Relaxed point defects in PtZn2O4 (P1)

Each is one defect in a periodic cell, named by the atoms that it adds and removes. Nearby atoms may have rearranged, and its site needn't be the most stable one. Unless it was free, the lattice is the bulk crystal's, which may come from another functional.

Pt in place of one Zn atom (O64Pt17Zn31, charge +4), loosely relaxed in r2SCAN:
112
Lattice="-8.4519 -8.4394 -0.085 -0.1358 8.4903 -8.5415 8.5021 -0.135 -8.5407" pbc="T T T"
Pt 0.97 0.978 -16.076
Zn 3.234 3.066 -16.071
Zn 5.24 5.142 -16.091
Zn 7.252 7.234 -16.045
Zn 3.168 0.924 -14.07
O 1.026 1.062 -14.055
O -1.234 -1.247 -13.994
O 3.009 3.025 -13.996
Pt 1.032 3.092 -13.896
Pt 7.333 5.162 -13.855
O 5.303 5.303 -13.908
Pt 5.174 7.333 -13.891
Zn -0.102 -0.111 -12.805
Zn 4 4.251 -12.817
Zn 3.076 -1.307 -11.968
O -3.309 -0.966 -11.952
O 3.178 0.712 -12.021
O -1.113 -3.376 -11.918
O 1.051 3.084 -11.908
Zn 1.022 -3.29 -11.792
Pt 5.162 0.912 -11.771
Pt -3.256 1.057 -11.82
Zn 0.946 5.31 -11.769
Zn 2.96 7.411 -11.845
O 1.048 -1.23 -11.706
O -1.211 1.119 -11.706
Zn -1.154 3.227 -11.73
Zn 7.499 3.098 -11.627
O 2.958 5.373 -11.598
O 4.485 2.83 -11.417
Zn -2.204 -2.162 -10.83
Pt 2.617 2.165 -10.773
O 3.086 -1.237 -9.752
O -5.5 -1.116 -9.761
O -3.101 1.078 -9.79
O -1.101 -5.482 -9.721
Pt 3.227 -3.279 -9.673
O -3.387 -3.247 -9.674
O 1.168 -3.135 -9.693
Pt 1.065 -1.12 -9.698
O -0.97 -0.989 -9.675
O 5.331 0.972 -9.725
Pt -1.089 1.059 -9.687
O -1.126 3.064 -9.709
Pt 7.361 0.942 -9.599
O 1.003 0.968 -9.586
Zn -3.232 3.243 -9.618
Pt 3.051 5.301 -9.581
O 1.015 5.436 -9.639
Pt 0.911 7.439 -9.628
Zn 5.364 3.188 -9.485
O 2.77 3.388 -9.304
Zn 0.006 -4.332 -8.514
Zn -4.339 -0.03 -8.548
Zn -0.112 4.182 -8.457
Zn 4.157 -0.159 -8.441
O -0.932 -7.578 -7.66
O 3.279 -3.352 -7.68
O -5.27 -3.223 -7.673
O 1.033 -0.983 -7.66
O -7.573 -0.903 -7.672
O -0.98 0.978 -7.659
O -3.21 -5.268 -7.61
Zn -3.165 -3.232 -7.593
Zn -1.116 -1.143 -7.602
O -3.275 3.272 -7.595
Pt 1.052 1.038 -7.494
O -5.521 1.163 -7.526
O 1.143 -5.493 -7.373
O -1.082 -3.154 -7.419
O 5.35 -1.268 -7.355
O -3.155 -1.133 -7.447
O 3.055 1.097 -7.408
O 1.033 3.047 -7.301
Zn 3.285 3.148 -7.317
O -1.197 5.36 -7.334
Zn -6.371 -2.1 -6.568
Zn -2.068 -6.336 -6.523
Zn 2.233 -2.184 -6.549
Zn -2.15 2.191 -6.526
O -1.15 -1.184 -5.462
O 1.031 1.121 -5.465
O -5.448 -5.342 -5.415
O -7.586 -3.256 -5.359
Pt -1.008 -3.221 -5.403
O -3.038 -3.091 -5.445
Pt -3.188 -1.071 -5.446
O -5.2 -1.021 -5.421
O -3.161 -7.559 -5.312
O -0.88 -5.245 -5.314
O 1.034 -3.362 -5.337
O 3.299 -1.077 -5.335
O -3.257 0.967 -5.282
Zn 3.182 1.009 -5.343
Pt 1.007 3.155 -5.301
O -1.043 3.269 -5.237
Zn -4.245 -4.288 -4.238
Zn -0.125 -0.023 -4.213
O -5.121 -7.491 -3.351
O -7.461 -5.224 -3.387
O -0.927 -3.273 -3.382
O -3.159 -0.936 -3.428
O -3.057 -5.438 -3.181
O -5.363 -3.124 -3.134
O 1.057 -1.085 -3.096
O -1.304 1.202 -3.08
Zn -6.17 -6.218 -2.327
Zn -2.112 -2.153 -2.269
O -5.209 -5.138 -1.062
O -3.28 -3.176 -1.1
O -0.981 -0.958 -1.056
O -7.53 -7.44 -1.048

Pt in place of one Zn atom (O64Pt17Zn31), loosely relaxed in r2SCAN:
112
Lattice="-8.4519 -8.4394 -0.085 -0.1358 8.4903 -8.5415 8.5021 -0.135 -8.5407" pbc="T T T"
Pt 1.007 0.926 -16.066
Zn 5.291 5.216 -16.127
Zn 7.305 7.275 -16.117
Pt 3.115 3.067 -15.999
O -1.199 -1.195 -14.018
O 3.012 3.052 -13.968
O 5.332 5.338 -13.965
Pt 7.364 5.21 -13.909
Pt 5.207 7.367 -13.923
Zn 2.957 0.856 -13.84
Pt 0.968 3.118 -13.789
O 1.089 1.192 -13.355
Zn -0.143 -0.1 -12.713
Zn 4.191 4.161 -12.717
O -1.037 -3.256 -11.975
O -3.307 -0.95 -11.974
Zn 3.048 -1.177 -11.863
Zn 3.008 7.376 -11.883
Zn 1.043 -3.274 -11.813
O 3.259 0.87 -11.757
Pt 5.237 0.964 -11.765
Pt -3.283 1.077 -11.811
O 0.885 3.284 -11.8
Zn 0.97 5.282 -11.782
O 5.325 2.964 -11.687
Zn 7.376 3.174 -11.681
Zn -1.175 3.272 -11.655
O 3.051 5.331 -11.675
O 1.032 -1.237 -11.623
O -1.27 1.12 -11.614
Zn -2.205 -2.164 -10.868
Zn 2.175 2.185 -10.845
O -5.481 -1.13 -9.796
O -3.187 1.098 -9.767
O -1.044 -5.482 -9.741
O -3.315 -3.224 -9.685
O 3.03 -1.267 -9.655
Pt 7.437 0.943 -9.707
O 5.38 1.001 -9.725
Pt 0.937 7.412 -9.743
Pt 3.192 -3.277 -9.643
O 1.14 -3.174 -9.644
Pt 1.002 -1.156 -9.623
O -1.031 -1.011 -9.628
Pt -1.168 1.038 -9.61
O -1.197 3.051 -9.605
Zn 5.291 3.142 -9.562
Zn -3.232 3.283 -9.645
O 3.184 3.253 -9.57
Pt 3.12 5.256 -9.642
O 1.079 5.376 -9.624
O 0.884 0.9 -9.514
Zn -0.04 -4.388 -8.487
Zn -4.371 -0.052 -8.541
Zn 4.2 -0.085 -8.488
Zn -0.051 4.2 -8.474
O -0.862 -7.574 -7.756
O -7.544 -0.928 -7.79
O -5.261 -3.268 -7.718
O -3.177 -5.312 -7.614
O 3.282 -3.39 -7.602
Zn -3.19 -3.279 -7.595
O 0.955 -1.017 -7.582
O -1.039 0.97 -7.573
O -3.394 3.265 -7.563
Zn -1.189 -1.168 -7.548
Pt 1.015 1.012 -7.463
Zn 3.286 3.109 -7.465
O -1.114 -3.182 -7.41
O 5.396 -1.196 -7.394
O -3.205 -1.134 -7.412
O 3.016 1.054 -7.431
O -5.449 1.185 -7.397
O 1.092 3.021 -7.371
O -1.184 5.379 -7.397
O 1.198 -5.523 -7.304
Zn -6.35 -2.099 -6.654
Zn -1.999 -6.366 -6.581
Zn 2.186 -2.171 -6.483
Zn -2.229 2.166 -6.444
O -5.428 -5.322 -5.468
O 1.055 1.146 -5.45
O 0.961 -3.315 -5.408
O -7.56 -3.224 -5.425
Pt -1.068 -3.208 -5.383
O -3.103 -3.081 -5.419
O -1.215 -1.173 -5.419
Pt -3.268 -1.058 -5.401
O -5.284 -1.03 -5.383
O 3.331 -1.048 -5.381
Zn 3.209 1.056 -5.366
O -3.127 -7.531 -5.312
O -0.914 -5.24 -5.284
O -3.349 0.98 -5.262
Pt 1.02 3.187 -5.347
O -1.03 3.318 -5.331
Zn -4.303 -4.271 -4.244
Zn -0.063 -0.029 -4.195
O -5.142 -7.474 -3.39
O -7.503 -5.158 -3.429
O -1.001 -3.224 -3.364
O -3.331 -0.931 -3.368
O -3.112 -5.409 -3.157
O 1.118 -1.202 -3.222
O -1.242 1.171 -3.188
O -5.387 -3.083 -3.103
Zn -6.281 -6.264 -2.359
Zn -2.172 -2.11 -2.304
O -7.57 -7.558 -1.675
O -0.964 -0.969 -1.163
O -3.299 -3.166 -1.081
O -5.241 -5.178 -0.972

Pt in place of one Zn atom (O64Pt17Zn31, charge -2), loosely relaxed in r2SCAN:
112
Lattice="-8.4519 -8.4394 -0.085 -0.1358 8.4903 -8.5415 8.5021 -0.135 -8.5407" pbc="T T T"
Pt 0.999 0.966 -16.06
Zn 3.223 3.056 -16.038
Zn 5.224 5.122 -16.029
Zn 7.275 7.245 -16.04
O -1.182 -1.188 -13.962
O 1.016 1.139 -13.992
O 2.955 3.111 -14.025
Zn 3.112 0.996 -13.898
Pt 0.932 3.211 -13.924
Pt 7.37 5.209 -13.872
O 5.35 5.34 -13.9
Pt 5.212 7.352 -13.893
Zn 0.03 0.026 -12.668
Zn 3.925 3.903 -12.534
O -1.023 -3.271 -11.936
Zn 3.087 -1.31 -11.902
O -3.315 -0.952 -11.948
O 0.707 3.403 -11.923
Zn 3.012 7.384 -11.854
Zn 1.046 -3.314 -11.791
O 3.384 0.633 -11.773
Pt -3.287 1.073 -11.809
Zn 0.937 5.369 -11.781
Pt 5.318 0.902 -11.749
O 5.358 2.912 -11.67
Zn 7.378 3.169 -11.65
Zn -1.267 3.325 -11.666
O 1.062 -1.27 -11.647
O -1.262 1.125 -11.646
O 3.009 5.359 -11.648
Pt 2.057 2.053 -11.419
Zn -2.205 -2.166 -10.868
O -5.501 -1.107 -9.762
O -3.2 1.089 -9.776
O -1.081 -5.486 -9.706
O -3.329 -3.214 -9.685
O 1.151 -3.218 -9.671
O 3.041 -1.29 -9.659
O -1.026 -1.017 -9.651
O 5.421 0.932 -9.718
Pt 3.2 -3.314 -9.644
Pt 1.015 -1.175 -9.639
Pt 7.434 0.945 -9.61
Pt -1.156 1.036 -9.629
O -1.197 3.055 -9.639
Zn 5.234 3.12 -9.584
Zn -3.28 3.231 -9.567
O 3.189 3.28 -9.601
Pt 3.109 5.261 -9.629
O 1.049 5.392 -9.636
Pt 0.937 7.412 -9.636
O 0.88 0.868 -9.506
Zn -0.017 -4.381 -8.492
Zn 4.177 -0.153 -8.476
Zn -4.389 -0.028 -8.519
Zn -0.09 4.173 -8.468
O -0.906 -7.568 -7.669
O -5.271 -3.274 -7.701
O -7.557 -0.936 -7.688
O -3.219 -5.318 -7.639
O 3.279 -3.356 -7.643
Zn -3.205 -3.291 -7.611
Zn -1.191 -1.166 -7.586
O 0.951 -1.039 -7.598
O -1.028 0.949 -7.593
Pt 1.014 0.983 -7.466
Zn 3.237 3.079 -7.535
O -3.293 3.235 -7.55
O 1.178 -5.511 -7.41
O -1.13 -3.174 -7.426
O 5.395 -1.217 -7.363
O -3.202 -1.13 -7.425
O 3.023 1.021 -7.427
O -5.495 1.136 -7.43
O 1.074 3.009 -7.359
O -1.179 5.37 -7.361
Zn -2.068 -6.34 -6.558
Zn -6.328 -2.117 -6.603
Zn 2.244 -2.18 -6.542
Zn -2.167 2.193 -6.465
O -5.42 -5.351 -5.496
O -7.538 -3.244 -5.398
Pt -1.089 -3.17 -5.398
O 0.942 -3.246 -5.393
O -3.117 -3.08 -5.449
Pt -3.252 -1.056 -5.415
O -1.201 -1.139 -5.436
O 3.326 -1.063 -5.353
O -5.266 -1 -5.395
Zn 3.2 1.033 -5.371
O 1.056 1.131 -5.404
O -3.145 -7.529 -5.308
O -0.97 -5.188 -5.347
O -3.269 0.974 -5.253
Pt 1.027 3.164 -5.332
O -1.01 3.309 -5.283
Zn -4.303 -4.307 -4.271
Zn -0.065 -0.028 -4.214
O -5.158 -7.484 -3.377
O -7.506 -5.214 -3.41
O -1.021 -3.156 -3.375
O -3.255 -0.982 -3.38
O -3.119 -5.415 -3.172
O -5.382 -3.148 -3.134
O 1.11 -1.102 -3.112
O -1.132 1.167 -3.089
Zn -6.232 -6.236 -2.335
Zn -2.174 -2.123 -2.221
O -7.475 -7.475 -1.157
O -5.231 -5.185 -1.054
O -0.963 -0.967 -1.063
O -3.288 -3.187 -1.047

Pt in place of one Zn atom (O64Pt17Zn31, charge -1, atomic moments summing to 0.9 μB), loosely relaxed in r2SCAN:
112
Lattice="-8.4519 -8.4394 -0.085 -0.1358 8.4903 -8.5415 8.5021 -0.135 -8.5407" pbc="T T T"
Zn 7.246 7.227 -16.052
Pt 0.991 0.958 -16.039
Zn 3.219 3.06 -16.041
Zn 5.213 5.117 -16.038
O -1.206 -1.208 -13.983
O 1.003 1.108 -13.997
O 2.956 3.071 -14.019
Zn 3.148 0.988 -13.931
Pt 0.934 3.182 -13.914
Pt 7.36 5.193 -13.875
O 5.335 5.323 -13.9
Pt 5.192 7.34 -13.897
Zn -0.072 -0.064 -12.735
Zn 3.972 3.941 -12.575
O -3.314 -0.956 -11.95
O -1.008 -3.261 -11.938
Zn 3.096 -1.26 -11.887
O 0.74 3.426 -11.909
Zn 1.061 -3.29 -11.808
O 3.414 0.714 -11.773
Pt 5.353 0.915 -11.761
Pt -3.28 1.072 -11.813
Zn 0.932 5.398 -11.8
Zn 3.015 7.387 -11.843
O 1.066 -1.213 -11.659
O -1.247 1.119 -11.659
O 5.386 2.925 -11.671
Zn -1.251 3.326 -11.658
O 3.01 5.368 -11.66
Zn 7.404 3.175 -11.635
Pt 2.195 2.208 -11.316
Zn -2.218 -2.185 -10.867
O -3.192 1.087 -9.785
O -1.063 -5.489 -9.693
Pt 3.196 -3.297 -9.652
O -3.35 -3.238 -9.693
O 1.147 -3.198 -9.688
O 3.031 -1.269 -9.673
O -5.5 -1.128 -9.742
O -1.036 -1.026 -9.654
O 5.432 0.943 -9.73
Pt 1.006 -1.164 -9.645
Pt 7.437 0.946 -9.593
Pt -1.158 1.027 -9.635
O -1.193 3.042 -9.641
Zn 5.258 3.125 -9.592
Zn -3.276 3.239 -9.576
O 3.148 3.252 -9.638
Pt 3.087 5.248 -9.643
O 1.033 5.394 -9.647
Pt 0.939 7.405 -9.611
O 0.863 0.861 -9.49
Zn -0.006 -4.369 -8.493
Zn 4.17 -0.141 -8.482
Zn -4.378 -0.033 -8.526
Zn -0.097 4.167 -8.465
O -3.237 -5.326 -7.659
O -5.293 -3.298 -7.711
O -7.567 -0.94 -7.657
O -0.915 -7.575 -7.644
O 3.268 -3.359 -7.648
Zn -3.218 -3.293 -7.614
Zn -1.198 -1.182 -7.589
O 0.943 -1.047 -7.602
O -1.038 0.94 -7.6
O -3.301 3.23 -7.559
Pt 1.002 0.976 -7.468
Zn 3.231 3.079 -7.509
O 1.169 -5.527 -7.399
O -1.138 -3.189 -7.425
O 5.37 -1.222 -7.366
O -3.208 -1.142 -7.426
O 3.01 1.028 -7.431
O -5.509 1.131 -7.449
O 1.071 2.999 -7.36
O -1.193 5.355 -7.362
Zn -2.088 -6.332 -6.553
Zn -6.317 -2.125 -6.59
Zn 2.238 -2.185 -6.543
Zn -2.162 2.2 -6.479
O -5.421 -5.356 -5.482
O -7.546 -3.25 -5.4
O 0.944 -3.277 -5.395
Pt -1.091 -3.183 -5.399
O -3.118 -3.083 -5.45
O -1.197 -1.153 -5.44
Pt -3.245 -1.06 -5.417
O -5.26 -0.986 -5.387
Zn 3.198 1.03 -5.368
O 1.054 1.123 -5.424
O -3.153 -7.54 -5.311
O -0.969 -5.202 -5.334
O 3.311 -1.063 -5.349
O -3.246 0.972 -5.262
Pt 1.026 3.16 -5.33
O -1.008 3.301 -5.28
Zn -4.303 -4.3 -4.261
Zn -0.066 -0.038 -4.218
O -5.149 -7.485 -3.366
O -7.493 -5.212 -3.41
O -1.022 -3.159 -3.377
O -3.25 -0.968 -3.383
O -3.113 -5.417 -3.173
O -5.38 -3.117 -3.141
O 1.114 -1.083 -3.087
O -1.104 1.163 -3.071
Zn -6.206 -6.211 -2.342
Zn -2.174 -2.12 -2.225
O -5.232 -5.167 -1.051
O -3.292 -3.179 -1.052
O -7.464 -7.471 -1.045
O -0.96 -0.965 -1.049
